Relaxed structures from a DFT study of these cases:
- N on O's site with added F near the interface of amorphous Al2O3 on amorphous InGaZnO4
- N on O's site near the interface of amorphous Al2O3 on amorphous InGaZnO4

They can include metastable forms and reference structures, such as a clean host or a free molecule. Learned potentials proposed many of the starting structures, and made any amorphous part.

A periodic cell (Al52FGa20In20NO157Zn20, charge +3, net moment 1 μB), relaxed in r2SCAN:
271
Lattice="11 0 0 0 11 0 0 0 25.6374" pbc="T T T"
O 7.593 9.47 0.243
Ga 8.334 3.714 0.279
O 0.323 9.922 0.286
In 2.596 3.914 0.428
Zn 6.955 0.249 0.643
Zn 3.6 0.505 0.661
O 5.718 7.188 0.661
Ga 5.818 5.311 0.968
O 5.948 3.243 1.144
O 8.985 5.314 1.059
In 10.953 6.149 1.123
In 3.59 7.503 1.092
In 9.434 9.085 1.062
O 1.412 7.698 1.161
O 3.934 5.284 1.41
O 3.174 2.219 1.6
O 9.114 2.651 1.606
Zn 0.013 2.92 1.636
O 3.383 9.79 1.594
O 0.486 1.008 1.768
Zn 1.505 9.611 1.88
O 0.928 4.519 2.198
O 5.859 0.333 2.322
O 8.866 10.607 2.466
Ga 5.835 2.148 2.552
O 9.663 7.537 2.582
O 6.409 5.511 2.834
Zn 8.498 5.76 2.908
Ga 10.436 0.308 3.084
O 4.221 7.623 3.102
Zn 4.512 4.768 3.276
Ga 2.872 2.011 3.373
Zn 8.851 2.858 3.486
In 4.317 9.847 3.482
O 0.458 9.748 3.556
O 7.158 2.097 3.873
O 4.613 2.802 3.851
O 1.068 6.771 3.887
Ga 1.279 4.913 3.979
Ga 10.737 8.033 4.027
O 2.991 0.371 4.103
In 6.085 7.257 4.114
In 7.413 10.886 4.075
O 9.401 4.53 4.223
O 6.149 9.285 4.194
O 1.678 2.992 4.335
O 10.104 1.442 4.505
Zn 2.896 7.182 4.458
O 3.168 5.201 4.584
O 7.877 6.846 5.111
Zn 1.703 10.296 5.07
O 3.045 8.933 5.236
Ga 5.77 2.377 5.393
O 8.747 10.029 5.483
Zn 0.077 2.867 5.575
O 6.34 0.694 5.806
O 6.436 4.074 5.762
O 0.774 4.778 5.884
O 4.982 7.037 5.947
O 10.626 8.115 5.862
In 8.38 4.965 5.963
In 2.709 3.845 6.229
In 9.794 0.463 6.5
O 4.195 2.291 6.619
Zn 5.275 5.333 6.561
Zn 0.302 6.452 6.642
In 8.605 8.226 6.625
O 0.803 10.666 6.746
O 9.702 2.591 7.033
O 1.496 2.344 7.12
In 3.88 8.322 7.094
Zn 2.806 0.887 7.391
O 9.438 6.186 7.381
O 1.786 7.542 7.558
O 4.07 10.348 7.611
In 6.248 10.85 7.662
O 3.951 4.654 7.762
O 6.975 8.834 7.83
Ga 0.742 9.13 7.771
F 7.616 4.407 7.986
O 8.367 0.356 8.107
Ga 4.666 3.033 8.323
O 6.152 1.968 8.543
O 10.037 8.954 8.545
In 8.19 2.457 8.579
In 0.283 2.854 8.741
O 6.006 6.24 8.74
Zn 9.142 5.496 9.164
O 4.332 8.213 9.318
O 10.874 0.936 9.433
O 3.182 0.99 9.434
O 1.822 9.44 9.358
N 6.21 5.387 9.512
Zn 2.07 7.36 9.513
Ga 3.806 10.091 9.586
O 9.554 3.696 9.683
In 6.46 8.414 9.808
O 1.723 3.687 9.947
O 5.737 10.486 9.861
In 9.231 10.868 9.966
Ga 9.965 7.911 10.101
Zn 1.4 0.11 10.209
O 4.517 3.253 10.183
O 0.206 6.583 10.155
O 8.269 7.084 10.164
Zn 6.017 1.388 10.507
O 8.013 1.494 10.592
Ga 2.885 2.464 10.824
O 2.961 6.303 10.838
Ga 4.237 4.875 11.056
O 9.788 9.357 11.263
In 1.16 5.104 11.489
O 5.509 6.103 11.503
O 3.428 9.499 11.645
O 1.941 1.178 11.681
Ga 4.21 7.592 11.736
In 9.136 2.778 11.808
Zn 7.604 6.283 11.921
O 5.921 8.555 11.967
O 5.154 1.267 12.218
O 3.112 3.956 12.233
O 10.879 3.676 12.29
O 8.064 4.52 12.335
Zn 5.081 10.371 12.427
O 10.053 1.034 12.803
Ga 0.864 1.211 13.117
O 8.304 7.755 13.145
Ga 9.829 8.918 13.079
O 0.599 8.248 13.235
Ga 2.352 9.178 13.262
O 3.385 7.513 13.371
O 0.898 5.521 13.573
Ga 5.93 2.036 13.665
O 7.777 2.22 13.759
Ga 6.714 8.452 13.773
O 5.794 3.856 13.868
O 1.498 10.705 13.948
Al 7.712 4.096 14.017
Zn 3.882 4.237 13.954
Al 0.09 4.019 14.075
O 6.298 10.226 14.06
O 1.1 2.567 14.272
Al 0.726 6.974 14.481
O 9.504 9.897 14.569
In 9.257 1.02 14.801
O 9.436 3.914 14.795
O 7.43 5.607 14.97
O 3.204 9.296 15.044
O 5.759 7.636 15.204
O 4.105 5.741 15.3
Al 3.692 7.563 15.251
O 5.325 1.471 15.364
O 10.24 7.204 15.399
O 3.138 3.475 15.711
O 1.994 6.865 15.652
Al 2.006 10.429 15.689
Al 6.183 10.944 15.681
Al 5.813 5.752 15.8
Al 8.703 6.455 15.926
O 0.699 4.299 16.011
Al 9.893 8.922 16.008
Al 1.373 2.525 16.054
Al 2.401 5.144 16.084
O 7.827 0.314 16.226
O 2.274 1.04 16.277
O 10.527 1.916 16.345
O 8.257 8.188 16.331
Al 4.626 2.769 16.43
O 0.499 9.638 16.364
Al 9.78 3.584 16.637
O 5.76 4.125 16.697
O 5.565 9.743 16.787
Al 6.581 8.226 16.936
O 8.933 5.172 17.137
O 8.068 2.832 17.197
O 3.963 7.675 17.258
O 6.627 6.396 17.36
Al 7.282 4.372 17.586
O 2.747 10.174 17.635
Al 7.907 1.18 17.778
O 2.518 5.244 17.832
Al 4.211 9.311 17.831
O 4.287 1.982 17.933
O 1.538 2.616 18.012
Al 2.635 1.071 18.135
Al 0.993 9.586 18.089
Al 2.771 6.901 18.345
O 10.315 3.523 18.46
O 6.484 0.56 18.623
O 1.401 7.956 18.57
O 10.218 9.107 18.578
O 9.352 0.838 18.732
Al 10.904 1.822 18.69
Al 1.17 4.33 18.651
O 6.802 8.523 18.702
O 0.906 0.236 18.807
O 0.127 5.757 18.879
Al 7.232 6.803 19.142
Al 9.469 5.058 19.22
O 7.494 4.748 19.302
O 8.965 6.839 19.34
Al 10.713 7.449 19.292
Al 5.127 1.53 19.472
O 4.575 9.349 19.612
Al 9.498 10.323 19.652
Al 6.403 9.983 19.783
O 3.349 0.892 19.87
O 3.498 6.745 19.942
O 1.918 4.252 20.331
O 5.984 6.402 20.344
O 0.486 1.94 20.443
O 6.016 2.811 20.441
O 8.01 10.22 20.503
Al 1.011 0.213 20.714
Al 4.876 7.773 20.741
Al 6.185 4.632 20.765
O 2.09 9.761 20.836
O 5.583 0.362 20.867
O 9.811 4.706 20.941
Al 3.781 10.476 20.937
O 0.131 7.484 21.017
Al 2.985 5.487 21.059
O 10.471 10.401 21.077
O 6.231 8.795 21.446
Al 1.348 3.013 21.48
O 4.419 4.59 21.626
Al 6.632 1.661 21.8
Al 0.09 5.789 21.823
Al 1.693 8.18 21.775
O 3.644 8.249 22.009
Al 7.628 9.625 22.125
O 8.303 2.336 22.234
O 1.862 6.289 22.157
O 7.23 4.859 22.27
Al 8.903 4.177 22.375
O 1.037 0.492 22.524
O 2.739 2.469 22.503
O 0.486 3.989 22.635
O 3.894 10.933 22.748
Al 4.191 3.386 22.9
Al 10.647 10.256 22.866
O 7.022 0.107 23.002
O 9.099 9.089 22.981
O 5.65 2.405 23.113
O 9.827 5.938 23.109
Al 2.507 0.862 23.303
O 0.808 8.878 23.288
O 5.063 6.443 23.626
Al 4.167 7.907 23.637
Al 6.627 5.779 23.659
Al 5.379 10.826 23.72
Al 8.743 1.701 23.849
Al 9.315 7.474 23.754
O 10.05 0.531 24.2
O 9.357 3.524 24.194
O 7.612 7.18 24.185
Al 0.131 3.947 24.321
O 5.378 9.128 24.254
O 4.122 3.514 24.674
O 2.856 8.02 24.788
O 2.186 0.543 24.967
Al 5.758 2.635 24.989
O 6.756 4.618 25.043
Al 1.077 8.412 25.024
O 5.229 0.816 25.208
O 7.544 1.949 25.16
O 1.045 5.155 25.211
O 10.296 7.68 25.236
Al 6.58 8.225 25.191
O 0.64 2.6 25.358
Al 0.489 0.751 25.518

A periodic cell (Al52FGa20In20NO157Zn20, charge +1, net moment 1 μB), relaxed in r2SCAN:
271
Lattice="11 0 0 0 11 0 0 0 25.6374" pbc="T T T"
O 7.58 9.511 0.215
Ga 8.291 3.758 0.299
O 0.288 9.957 0.261
In 2.571 3.977 0.473
Zn 6.987 0.3 0.693
Zn 3.568 0.583 0.68
O 5.695 7.221 0.651
Ga 5.697 5.32 0.995
O 8.966 5.364 1.004
In 10.945 6.176 1.147
In 3.542 7.517 1.068
O 1.375 7.752 1.15
In 9.414 9.12 1.057
O 5.906 3.277 1.158
O 3.855 5.38 1.337
O 3.127 2.268 1.62
O 9.077 2.702 1.627
O 3.325 9.867 1.575
Zn 10.989 2.942 1.664
O 0.415 1.017 1.756
Zn 1.459 9.663 1.89
O 0.906 4.544 2.198
O 5.875 0.415 2.328
O 8.78 10.666 2.423
O 9.657 7.564 2.538
Ga 5.805 2.216 2.595
O 6.38 5.569 2.788
Zn 8.457 5.828 2.843
Ga 10.358 0.325 3.076
O 4.139 7.71 3.053
Ga 2.853 2.097 3.408
Zn 8.893 2.897 3.533
O 0.371 9.759 3.545
In 4.184 9.902 3.494
Zn 4.841 4.748 3.798
O 7.136 2.237 3.922
O 4.59 2.757 3.917
O 1.042 6.743 3.878
Ga 1.269 4.88 4.021
In 6.011 7.371 3.998
Ga 10.717 8.012 4.019
O 2.88 0.432 4.092
In 7.319 10.964 4.075
O 9.323 4.637 4.171
O 6.035 9.383 4.159
O 1.553 2.986 4.294
Zn 2.885 7.164 4.436
O 10.055 1.452 4.507
O 3.133 5.161 4.614
O 7.799 6.962 4.949
O 2.865 8.996 5.143
Zn 1.596 10.421 5.098
O 8.654 9.996 5.398
Ga 5.896 2.515 5.495
O 6.046 4.499 5.471
Zn 0.238 2.749 5.718
O 4.761 7.202 5.74
O 6.278 0.725 5.821
In 8.114 5.051 5.789
O 10.483 8.002 5.831
O 0.781 4.751 5.96
In 9.732 0.372 6.433
In 2.77 4.035 6.449
F 7.693 3.038 6.571
In 8.512 8.192 6.555
Zn 0.136 6.383 6.68
O 0.657 10.589 6.744
O 4.45 2.619 6.78
Zn 5.148 5.72 6.763
In 3.712 8.457 6.974
O 1.745 2.348 7.192
O 10.037 2.319 7.208
O 9.209 6.025 7.325
Zn 3.231 1.159 7.548
O 1.687 7.548 7.531
O 4.128 10.424 7.583
In 6.297 10.794 7.677
O 6.917 8.747 7.758
Ga 0.72 9.142 7.858
O 3.896 4.908 7.967
O 8.405 0.23 8.106
O 6.445 5.991 8.222
Ga 5.158 3.458 8.384
In 8.267 2.336 8.541
O 6.225 1.865 8.634
O 10.023 8.873 8.6
N 6.73 4.723 8.654
In 0.39 2.711 8.821
Zn 8.691 5.298 9.084
O 4.23 8.134 9.076
O 1.879 9.461 9.356
Zn 2.17 7.343 9.467
Ga 3.872 10.027 9.547
O 3.304 0.936 9.56
O 9.53 3.621 9.626
In 6.311 7.862 9.562
O 10.937 0.885 9.709
O 5.753 10.264 9.907
O 1.79 3.636 9.995
In 9.284 10.722 9.958
Ga 9.977 7.751 10.104
O 4.646 3.332 10.184
O 0.36 6.6 10.21
O 8.279 6.954 10.164
Zn 1.542 0.089 10.333
Zn 6.092 1.222 10.483
O 8.088 1.349 10.624
Ga 3.052 2.465 10.826
Ga 4.305 4.966 10.931
O 3.015 6.358 10.895
O 5.616 6.237 11.17
O 9.795 9.212 11.28
In 1.238 5.095 11.494
In 9.165 2.743 11.748
O 3.436 9.417 11.669
O 2.088 1.23 11.774
Zn 7.618 6.261 11.934
Ga 4.247 7.577 11.859
O 5.902 8.494 12.138
O 5.211 1.222 12.199
O 3.228 4.032 12.198
O 10.861 3.727 12.276
O 8.056 4.478 12.34
Zn 5.196 10.316 12.322
O 10.104 1.066 12.852
Ga 0.918 1.221 13.126
Ga 9.842 8.843 13.085
O 8.325 7.679 13.223
O 0.631 8.225 13.287
Ga 2.374 9.157 13.284
O 3.375 7.453 13.457
O 0.976 5.484 13.621
Ga 5.952 2.002 13.658
O 7.794 2.201 13.803
Ga 6.741 8.446 13.829
O 5.806 3.825 13.89
Zn 3.903 4.26 13.946
Al 0.085 4.015 14.049
Al 7.722 4.065 14.024
O 1.511 10.693 13.961
O 6.383 10.236 14.1
O 1.099 2.584 14.292
Al 0.772 6.945 14.51
O 9.52 9.864 14.558
In 9.278 0.99 14.806
O 9.455 3.946 14.813
O 7.424 5.572 15.001
O 3.206 9.283 15.081
O 4.117 5.727 15.345
Al 3.7 7.552 15.303
O 5.774 7.623 15.266
O 5.345 1.461 15.377
O 10.269 7.177 15.411
O 3.146 3.465 15.72
O 2.004 6.853 15.723
Al 2.003 10.421 15.698
Al 6.218 10.943 15.7
Al 5.821 5.744 15.84
Al 8.725 6.428 15.908
Al 9.906 8.897 15.993
Al 1.374 2.527 16.069
O 0.705 4.292 16.083
Al 2.415 5.125 16.111
O 7.863 0.302 16.262
O 2.263 1.033 16.291
O 8.276 8.159 16.343
O 10.533 1.916 16.372
Al 4.638 2.76 16.43
O 0.494 9.634 16.384
Al 9.803 3.596 16.647
O 5.763 4.114 16.734
O 5.582 9.746 16.808
Al 6.595 8.217 16.95
O 8.081 2.838 17.213
O 8.941 5.177 17.159
O 3.971 7.677 17.289
O 6.627 6.384 17.399
Al 7.292 4.374 17.605
O 2.746 10.174 17.655
Al 7.919 1.19 17.794
Al 4.217 9.319 17.838
O 4.287 1.971 17.934
O 2.539 5.236 17.863
O 1.546 2.613 18.034
Al 2.634 1.069 18.146
Al 0.99 9.591 18.109
Al 2.767 6.903 18.357
O 10.32 3.528 18.48
O 6.49 0.571 18.636
Al 1.165 4.334 18.649
O 1.398 7.959 18.584
O 10.221 9.114 18.613
Al 10.906 1.826 18.693
O 6.816 8.527 18.715
O 0.903 0.243 18.819
O 9.354 0.847 18.758
O 0.125 5.766 18.881
Al 9.47 5.061 19.233
Al 7.232 6.803 19.159
O 7.499 4.745 19.325
Al 10.709 7.454 19.305
O 8.964 6.841 19.365
Al 5.121 1.53 19.479
O 4.577 9.355 19.619
Al 9.49 10.331 19.672
Al 6.4 9.987 19.793
O 3.346 0.892 19.88
O 3.489 6.758 19.96
O 1.896 4.272 20.345
O 5.973 6.405 20.347
O 5.999 2.818 20.447
O 0.478 1.953 20.452
O 8.001 10.235 20.521
Al 1.002 0.229 20.727
Al 6.17 4.638 20.778
Al 4.871 7.779 20.753
O 2.073 9.775 20.836
O 5.574 0.365 20.874
O 9.809 4.711 20.955
O 0.126 7.49 21.027
Al 3.772 10.473 20.957
Al 2.972 5.498 21.072
O 10.461 10.421 21.093
O 6.23 8.797 21.447
Al 1.326 3.033 21.493
O 4.402 4.594 21.629
Al 6.611 1.672 21.816
Al 0.084 5.801 21.843
Al 1.677 8.202 21.786
O 3.637 8.301 22.004
Al 7.606 9.645 22.144
O 8.278 2.358 22.236
O 1.86 6.314 22.172
O 7.207 4.882 22.281
Al 8.88 4.21 22.389
O 1.027 0.509 22.531
O 2.722 2.485 22.496
O 0.485 4.019 22.655
O 3.881 10.96 22.762
Al 4.168 3.4 22.916
Al 10.627 10.283 22.88
O 6.994 0.127 23.01
O 9.079 9.11 22.988
O 5.629 2.423 23.12
O 9.798 5.965 23.101
Al 2.492 0.89 23.315
O 0.787 8.904 23.283
O 5.031 6.473 23.58
Al 4.148 7.942 23.637
Al 6.59 5.799 23.676
Al 9.286 7.494 23.763
Al 5.359 10.86 23.753
Al 8.725 1.748 23.859
O 10.022 0.566 24.187
O 9.329 3.56 24.184
O 7.581 7.205 24.18
O 5.362 9.153 24.25
Al 0.104 3.976 24.34
O 4.081 3.519 24.68
O 2.824 8.061 24.766
O 2.157 0.588 24.974
Al 5.729 2.669 25.01
O 6.697 4.635 25.048
Al 1.046 8.444 25.026
O 5.21 0.851 25.227
O 7.526 1.986 25.168
O 1.011 5.194 25.21
O 10.273 7.709 25.227
Al 6.561 8.257 25.2
O 0.589 2.626 25.367
Al 0.457 0.787 25.524

A periodic cell (Al52FGa20In20NO157Zn20, charge +2), relaxed in r2SCAN:
271
Lattice="11 0 0 0 11 0 0 0 25.6374" pbc="T T T"
O 7.582 9.51 0.232
Ga 8.312 3.747 0.272
O 0.299 9.953 0.277
In 2.599 3.98 0.479
O 5.698 7.22 0.643
Zn 6.966 0.295 0.669
Zn 3.567 0.575 0.667
Ga 5.73 5.325 0.986
O 9.004 5.35 0.974
In 10.967 6.175 1.131
In 3.565 7.516 1.08
In 9.421 9.124 1.057
O 5.922 3.279 1.151
O 1.396 7.745 1.163
O 3.892 5.361 1.404
O 3.131 2.258 1.614
O 9.089 2.693 1.61
Zn 0 2.943 1.638
O 3.345 9.86 1.579
O 0.437 1.022 1.763
Zn 1.476 9.66 1.893
O 0.92 4.537 2.205
O 5.893 0.412 2.338
O 9.653 7.563 2.539
O 8.813 10.648 2.465
Ga 5.835 2.217 2.583
O 6.429 5.592 2.78
Zn 8.481 5.812 2.796
Ga 10.39 0.332 3.087
O 4.185 7.71 3.071
Ga 2.874 2.086 3.401
Zn 8.915 2.895 3.508
In 4.237 9.918 3.477
O 0.396 9.761 3.557
Zn 4.816 4.781 3.711
O 7.161 2.251 3.916
O 4.609 2.786 3.886
O 1.029 6.757 3.895
Ga 1.283 4.896 4.008
In 6.062 7.372 4.025
Ga 10.701 8.027 4.017
O 2.914 0.427 4.103
O 9.354 4.638 4.145
In 7.353 10.97 4.084
O 6.069 9.387 4.188
O 1.641 3.013 4.351
Zn 2.873 7.195 4.402
O 10.086 1.465 4.518
O 3.153 5.223 4.615
O 7.842 6.989 5.013
O 2.915 8.989 5.15
Zn 1.621 10.401 5.095
O 6.06 4.513 5.438
Ga 5.886 2.539 5.452
O 8.64 10.038 5.487
Zn 0.212 2.776 5.7
O 6.278 0.754 5.795
In 8.165 5.062 5.76
O 4.911 7.21 5.825
O 10.507 8.057 5.84
O 0.778 4.762 5.939
In 2.758 4.009 6.378
In 9.76 0.407 6.484
F 7.633 3.111 6.642
Zn 0.186 6.422 6.61
In 8.539 8.222 6.617
O 4.389 2.57 6.71
Zn 5.161 5.656 6.76
O 0.7 10.606 6.758
In 3.803 8.473 6.953
O 1.718 2.351 7.183
O 10.001 2.374 7.21
O 9.276 6.028 7.317
Zn 3.14 1.097 7.496
O 1.714 7.551 7.522
O 4.141 10.432 7.589
In 6.324 10.812 7.635
O 6.922 8.752 7.832
O 3.904 4.874 7.942
Ga 0.728 9.143 7.858
O 8.4 0.293 8.142
O 6.735 5.54 8.246
Ga 4.987 3.29 8.364
O 6.145 1.776 8.634
In 8.209 2.416 8.596
N 6.7 4.367 8.599
O 10.02 8.899 8.592
In 0.39 2.683 8.815
O 4.265 8.146 9.087
Zn 9.386 5.438 9.152
Zn 2.344 7.338 9.351
O 1.882 9.427 9.368
O 3.264 0.94 9.543
Ga 3.852 10.057 9.54
O 10.961 0.847 9.665
O 9.575 3.612 9.667
In 6.333 8.143 9.771
O 1.772 3.638 9.995
O 5.728 10.275 9.953
In 9.263 10.803 9.995
O 10.96 6.379 10.132
Ga 9.888 7.852 10.135
O 4.601 3.326 10.188
O 8.178 7.052 10.153
Zn 1.53 0.048 10.36
Zn 6.053 1.228 10.509
O 8.043 1.408 10.637
Ga 3.008 2.459 10.856
Ga 4.196 4.97 10.905
O 2.861 6.358 10.869
O 5.498 6.238 11.141
O 9.797 9.286 11.305
In 1.139 5.081 11.48
O 3.421 9.412 11.681
O 2.063 1.206 11.782
In 9.127 2.749 11.807
Zn 7.621 6.268 11.892
Ga 4.211 7.565 11.858
O 5.898 8.493 12.099
O 5.168 1.232 12.213
O 3.181 4.036 12.201
O 10.855 3.669 12.304
O 8.04 4.507 12.346
Zn 5.128 10.324 12.391
O 10.074 1.031 12.844
Ga 0.886 1.213 13.134
Ga 9.83 8.874 13.117
O 8.316 7.706 13.194
O 0.606 8.222 13.271
Ga 2.345 9.149 13.291
O 3.353 7.437 13.447
O 0.901 5.501 13.586
Ga 5.932 2.021 13.658
O 7.78 2.212 13.776
Ga 6.734 8.44 13.824
O 5.795 3.841 13.891
Zn 3.892 4.271 13.941
Al 7.705 4.086 14.031
O 1.49 10.686 13.963
Al 0.078 4.01 14.08
O 6.34 10.225 14.089
O 1.09 2.57 14.295
Al 0.738 6.946 14.509
O 9.505 9.874 14.595
In 9.263 1.001 14.816
O 9.432 3.924 14.816
O 7.42 5.591 14.999
O 3.199 9.279 15.064
O 4.109 5.729 15.344
Al 3.686 7.548 15.302
O 5.76 7.626 15.252
O 5.33 1.466 15.368
O 10.25 7.19 15.426
O 3.138 3.468 15.713
O 1.989 6.846 15.699
Al 2.003 10.422 15.699
Al 6.194 10.943 15.695
Al 5.812 5.746 15.839
Al 8.707 6.441 15.93
O 0.696 4.295 16.044
Al 9.897 8.907 16.037
Al 1.371 2.525 16.069
Al 2.407 5.126 16.109
O 7.835 0.313 16.25
O 2.265 1.034 16.287
O 8.257 8.171 16.349
O 10.525 1.915 16.374
Al 4.628 2.764 16.429
O 0.501 9.632 16.382
Al 9.78 3.588 16.653
O 5.758 4.116 16.727
O 5.566 9.745 16.803
Al 6.58 8.221 16.953
O 8.069 2.835 17.217
O 8.929 5.174 17.159
O 3.957 7.677 17.282
O 6.618 6.389 17.395
Al 7.28 4.371 17.61
O 2.745 10.175 17.649
Al 7.904 1.185 17.794
Al 4.211 9.316 17.845
O 4.282 1.975 17.933
O 2.523 5.237 17.857
O 1.539 2.618 18.024
Al 2.631 1.071 18.143
Al 0.994 9.59 18.105
Al 2.761 6.901 18.362
O 10.314 3.528 18.476
O 6.479 0.565 18.636
O 1.394 7.959 18.586
O 10.209 9.11 18.583
O 9.347 0.841 18.747
Al 10.899 1.824 18.687
Al 1.161 4.332 18.661
O 6.802 8.527 18.716
O 0.9 0.242 18.812
O 0.121 5.764 18.883
Al 9.464 5.062 19.234
Al 7.227 6.806 19.16
O 7.493 4.748 19.326
Al 10.706 7.453 19.302
O 8.959 6.844 19.358
Al 5.116 1.532 19.48
O 4.571 9.354 19.623
Al 9.487 10.325 19.661
Al 6.395 9.987 19.797
O 3.342 0.893 19.878
O 3.489 6.755 19.96
O 1.902 4.267 20.345
O 0.478 1.953 20.444
O 5.997 2.819 20.445
O 5.973 6.407 20.353
O 8.001 10.23 20.517
Al 1.001 0.227 20.719
Al 6.17 4.639 20.781
Al 4.869 7.779 20.757
O 2.073 9.774 20.834
O 5.572 0.367 20.876
O 9.807 4.714 20.954
O 0.122 7.493 21.025
Al 3.77 10.475 20.955
Al 2.973 5.497 21.074
O 10.463 10.411 21.08
Al 1.329 3.026 21.491
O 6.228 8.801 21.451
O 4.404 4.596 21.633
Al 6.613 1.673 21.81
Al 0.084 5.801 21.841
Al 1.679 8.2 21.783
O 3.635 8.295 22.008
Al 7.612 9.642 22.14
O 8.281 2.353 22.229
O 1.857 6.313 22.169
O 7.213 4.879 22.28
Al 8.884 4.2 22.385
O 1.023 0.512 22.523
O 2.724 2.483 22.502
O 0.489 4.016 22.648
O 3.88 10.957 22.76
Al 4.171 3.4 22.916
Al 10.63 10.277 22.871
O 7.005 0.127 23.009
O 9.086 9.107 22.986
O 5.63 2.418 23.119
O 9.81 5.96 23.11
Al 2.489 0.884 23.309
O 0.796 8.906 23.286
O 5.043 6.476 23.587
Al 4.155 7.943 23.64
Al 6.603 5.803 23.67
Al 5.363 10.862 23.742
Al 8.727 1.73 23.848
Al 9.299 7.492 23.764
O 10.027 0.553 24.189
O 9.341 3.547 24.177
O 7.593 7.208 24.183
Al 0.118 3.97 24.333
O 5.368 9.158 24.251
O 4.098 3.532 24.683
O 2.836 8.055 24.779
O 2.158 0.573 24.968
Al 5.74 2.67 25.003
O 6.717 4.639 25.044
Al 1.06 8.447 25.027
O 5.215 0.85 25.225
O 7.531 1.982 25.16
O 1.039 5.179 25.212
O 10.289 7.711 25.23
Al 6.568 8.259 25.195
O 0.596 2.617 25.361
Al 0.461 0.781 25.521
